Relaxed crystal structures

Ta2TeSe2 (P21/m), relaxed in r2SCAN+rVV10:
{"group": "P2_1/m", "cell": {"a": 6.676, "b": 3.525, "c": 9.471, "beta": 104.81}, "sites": [["Ta", "2e", 0.1139, 0.25, 0.1255], ["Ta", "2e", 0.3337, 0.25, 0.5079], ["Te", "2e", 0.9836, 0.25, 0.661], ["Se", "2e", 0.5125, 0.25, 0.2958], ["Se", "2e", 0.7266, 0.25, 0.0084]]}

NaY2Te3 (Immm), relaxed in r2SCAN+rVV10:
{"group": "Immm", "cell": {"a": 4.348, "b": 6.18, "c": 13.259}, "sites": [["Na", "2a", 0, 0, 0], ["Y", "4i", 0, 0, 0.3361], ["Te", "2d", 0.5, 0, 0.5], ["Te", "4j", 0.5, 0, 0.1702]]}

NaY2Te3 (Immm), relaxed in r2SCAN:
{"group": "Immm", "cell": {"a": 4.369, "b": 6.211, "c": 13.341}, "sites": [["Na", "2a", 0, 0, 0], ["Y", "4i", 0, 0, 0.3365], ["Te", "2d", 0.5, 0, 0.5], ["Te", "4j", 0.5, 0, 0.1713]]}

Na2PtTe2 (Cmc21), relaxed in r2SCAN+rVV10:
{"group": "Cmc2_1", "cell": {"a": 3.925, "b": 11.374, "c": 11.986}, "sites": [["Na", "4a", 0, 0.0542, 0], ["Na", "4a", 0, 0.3266, 0.2437], ["Pt", "4a", 0, 0.3596, 0.8869], ["Te", "4a", 0, 0.055, 0.2631], ["Te", "4a", 0, 0.226, 0.5104]]}

PbHo3Te2 (Immm), relaxed in r2SCAN+rVV10:
{"group": "Immm", "cell": {"a": 4.359, "b": 6.117, "c": 13.002}, "sites": [["Pb", "2a", 0, 0, 0], ["Ho", "2d", 0.5, 0, 0.5], ["Ho", "4j", 0.5, 0, 0.1598], ["Te", "4i", 0, 0, 0.3313]]}

ZrSnTe (I4/mmm), relaxed in r2SCAN+rVV10:
{"group": "I4/mmm", "cell": {"a": 3.959, "c": 22.198}, "sites": [["Zr", "4e", 0, 0, 0.1456], ["Sn", "4d", 0, 0.5, 0.25], ["Te", "4e", 0, 0, 0.408]]}
